Relaxed structures from a DFT study of the etch step *Al + *H → AlH(g) (the Al is an adatom, and takes H from the terrace) on Al(111) with 0.9 H per nm² on its terrace

They can include metastable forms and reference structures, such as a clean host or a free molecule. Learned potentials proposed many of the starting structures, and made any amorphous part.

A slab (Al65H), relaxed in r2SCAN+rVV10 with the first 32 atoms held:
66
Lattice="11.281 0 0 -5.6405 9.7696 0 0 0 22.5" pbc="T T F"
Al 0 1.628 6
Al 2.82 1.628 6
Al 5.641 1.628 6
Al 8.461 1.628 6
Al -1.41 4.071 6
Al 1.41 4.071 6
Al 4.23 4.071 6
Al 7.051 4.071 6
Al -2.82 6.513 6
Al 0 6.513 6
Al 2.82 6.513 6
Al 5.641 6.513 6
Al -4.23 8.956 6
Al -1.41 8.956 6
Al 1.41 8.956 6
Al 4.23 8.956 6
Al 1.41 0.814 8.303
Al 4.23 0.814 8.303
Al 7.051 0.814 8.303
Al 9.871 0.814 8.303
Al 0 3.257 8.303
Al 2.82 3.257 8.303
Al 5.64 3.257 8.303
Al 8.461 3.257 8.303
Al -1.41 5.699 8.303
Al 1.41 5.699 8.303
Al 4.23 5.699 8.303
Al 7.051 5.699 8.303
Al -2.82 8.141 8.303
Al 0 8.141 8.303
Al 2.82 8.141 8.303
Al 5.641 8.141 8.303
Al 1.383 7.344 10.549
Al 0.012 0.005 10.587
Al 8.472 0.016 10.567
Al 4.236 2.414 10.559
Al 7.071 2.436 10.555
Al -1.389 2.455 10.586
Al 1.427 2.451 10.605
Al -2.811 4.894 10.603
Al 0.017 4.893 10.604
Al 2.833 4.892 10.581
Al 5.668 4.898 10.607
Al -1.416 7.334 10.572
Al 4.238 7.342 10.568
Al 7.044 7.31 10.624
Al -2.822 9.751 10.589
Al -0.004 9.768 10.574
Al 4.342 3.93 12.805
Al 2.728 6.683 12.791
Al 2.825 1.555 12.895
Al 5.671 1.581 12.877
Al 8.499 1.631 12.892
Al 0.037 1.653 12.916
Al 7.111 3.992 12.871
Al -1.367 4.086 12.906
Al -2.801 6.526 12.9
Al -0.044 6.556 12.889
Al -4.257 8.909 12.912
Al -1.421 8.95 12.907
Al 1.39 9.009 12.876
Al 4.234 9.016 12.881
Al 1.475 4.108 12.991
Al 5.495 6.496 13.006
H 7.058 5.651 13.791
Al 3.321 5.196 14.828

A slab (Al65H), relaxed in r2SCAN+rVV10 with the first 32 atoms held:
66
Lattice="11.281 0 0 -5.6405 9.7696 0 0 0 22.5" pbc="T T F"
Al 0 1.628 6
Al 2.82 1.628 6
Al 5.641 1.628 6
Al 8.461 1.628 6
Al -1.41 4.071 6
Al 1.41 4.071 6
Al 4.23 4.071 6
Al 7.051 4.071 6
Al -2.82 6.513 6
Al 0 6.513 6
Al 2.82 6.513 6
Al 5.641 6.513 6
Al -4.23 8.956 6
Al -1.41 8.956 6
Al 1.41 8.956 6
Al 4.23 8.956 6
Al 1.41 0.814 8.303
Al 4.23 0.814 8.303
Al 7.051 0.814 8.303
Al 9.871 0.814 8.303
Al 0 3.257 8.303
Al 2.82 3.257 8.303
Al 5.64 3.257 8.303
Al 8.461 3.257 8.303
Al -1.41 5.699 8.303
Al 1.41 5.699 8.303
Al 4.23 5.699 8.303
Al 7.051 5.699 8.303
Al -2.82 8.141 8.303
Al 0 8.141 8.303
Al 2.82 8.141 8.303
Al 5.641 8.141 8.303
Al 0.01 0 10.568
Al 5.63 0 10.568
Al 1.41 2.435 10.579
Al 4.229 2.436 10.58
Al 7.054 2.435 10.573
Al 9.865 2.435 10.572
Al -2.821 4.89 10.58
Al -0.01 4.897 10.577
Al 2.82 4.881 10.559
Al 5.65 4.898 10.578
Al -4.226 7.336 10.587
Al -1.414 7.336 10.588
Al 1.411 7.332 10.611
Al 4.23 7.332 10.61
Al -2.82 9.767 10.585
Al 2.82 9.756 10.601
Al 1.306 4.02 12.84
Al 4.33 4.024 12.845
Al -0.012 1.612 12.886
Al 2.819 1.625 12.923
Al 5.648 1.614 12.888
Al 8.459 1.62 12.883
Al -1.437 4.067 12.889
Al 7.074 4.068 12.89
Al -2.82 6.527 12.91
Al -0.03 6.538 12.901
Al 2.821 6.495 12.888
Al 5.673 6.54 12.898
Al -4.213 8.968 12.903
Al -1.43 8.968 12.903
Al 1.351 8.982 12.888
Al 4.287 8.98 12.887
H 2.821 8.228 13.773
Al 2.813 4.712 14.885

A slab (Al65H), relaxed in r2SCAN+rVV10 with the first 32 atoms held:
66
Lattice="11.281 0 0 -5.6405 9.7696 0 0 0 22.5" pbc="T T F"
Al 0 1.628 6
Al 2.82 1.628 6
Al 5.641 1.628 6
Al 8.461 1.628 6
Al -1.41 4.071 6
Al 1.41 4.071 6
Al 4.23 4.071 6
Al 7.051 4.071 6
Al -2.82 6.513 6
Al 0 6.513 6
Al 2.82 6.513 6
Al 5.641 6.513 6
Al -4.23 8.956 6
Al -1.41 8.956 6
Al 1.41 8.956 6
Al 4.23 8.956 6
Al 1.41 0.814 8.303
Al 4.23 0.814 8.303
Al 7.051 0.814 8.303
Al 9.871 0.814 8.303
Al 0 3.257 8.303
Al 2.82 3.257 8.303
Al 5.64 3.257 8.303
Al 8.461 3.257 8.303
Al -1.41 5.699 8.303
Al 1.41 5.699 8.303
Al 4.23 5.699 8.303
Al 7.051 5.699 8.303
Al -2.82 8.141 8.303
Al 0 8.141 8.303
Al 2.82 8.141 8.303
Al 5.641 8.141 8.303
Al 5.643 0.018 10.556
Al -1.398 2.447 10.601
Al 1.409 2.415 10.555
Al 4.247 2.444 10.568
Al 7.067 2.45 10.584
Al -2.81 4.894 10.599
Al 0.01 4.89 10.579
Al 2.835 4.885 10.569
Al 5.648 4.892 10.586
Al -1.429 7.343 10.564
Al 1.434 7.342 10.607
Al 4.217 7.33 10.621
Al 7.036 7.334 10.589
Al -2.824 9.766 10.574
Al 2.832 9.767 10.603
Al 5.643 9.761 10.573
Al 1.506 3.927 12.805
Al -0.049 6.662 12.814
Al 0.015 1.571 12.892
Al 2.852 1.589 12.875
Al 8.487 1.642 12.902
Al 5.655 1.653 12.892
Al 4.278 4.045 12.884
Al 7.079 4.081 12.91
Al -2.873 6.548 12.897
Al 5.602 6.509 12.909
Al -4.233 8.949 12.906
Al -1.432 8.998 12.878
Al 1.373 9.035 12.873
Al 4.261 8.961 12.903
Al -1.381 4.086 12.96
Al 2.761 6.405 12.975
H 2.791 8.144 13.79
Al 0.385 5.089 14.846

A molecule (AlH), relaxed in r2SCAN+rVV10:
2
AlH
Al -0.718 -0.415 0.024
H 0.718 0.415 -0.024

A slab (Al65H), relaxed in r2SCAN+rVV10 with the first 32 atoms held:
66
Lattice="11.281 0 0 -5.6405 9.7696 0 0 0 22.5" pbc="T T F"
Al 0 1.628 6
Al 2.82 1.628 6
Al 5.641 1.628 6
Al 8.461 1.628 6
Al -1.41 4.071 6
Al 1.41 4.071 6
Al 4.23 4.071 6
Al 7.051 4.071 6
Al -2.82 6.513 6
Al 0 6.513 6
Al 2.82 6.513 6
Al 5.641 6.513 6
Al -4.23 8.956 6
Al -1.41 8.956 6
Al 1.41 8.956 6
Al 4.23 8.956 6
Al 1.41 0.814 8.303
Al 4.23 0.814 8.303
Al 7.051 0.814 8.303
Al 9.871 0.814 8.303
Al 0 3.257 8.303
Al 2.82 3.257 8.303
Al 5.64 3.257 8.303
Al 8.461 3.257 8.303
Al -1.41 5.699 8.303
Al 1.41 5.699 8.303
Al 4.23 5.699 8.303
Al 7.051 5.699 8.303
Al -2.82 8.141 8.303
Al 0 8.141 8.303
Al 2.82 8.141 8.303
Al 5.641 8.141 8.303
Al 2.82 0.001 10.585
Al 1.412 2.443 10.577
Al 4.228 2.443 10.577
Al 7.053 2.44 10.577
Al 9.868 2.44 10.577
Al -2.82 4.889 10.579
Al -0.011 4.891 10.586
Al 2.82 4.889 10.592
Al 5.652 4.891 10.586
Al -4.221 7.334 10.58
Al -1.42 7.334 10.58
Al 1.413 7.318 10.591
Al 4.228 7.318 10.591
Al -5.635 9.763 10.585
Al -0.005 9.763 10.585
Al 2.82 9.767 10.575
Al -0.013 1.619 12.896
Al 2.82 1.613 12.875
Al 5.654 1.618 12.896
Al 8.461 1.621 12.892
Al 1.316 4.05 12.894
Al 4.324 4.049 12.894
Al -1.442 4.066 12.89
Al 7.083 4.066 12.89
Al -2.82 6.522 12.9
Al -0.049 6.532 12.877
Al 5.689 6.531 12.877
Al -4.223 8.968 12.899
Al -1.418 8.968 12.899
Al 1.402 8.964 12.881
Al 4.239 8.964 12.881
Al 2.82 6.574 12.97
H 2.821 6.434 14.746
Al 2.82 4.709 14.962
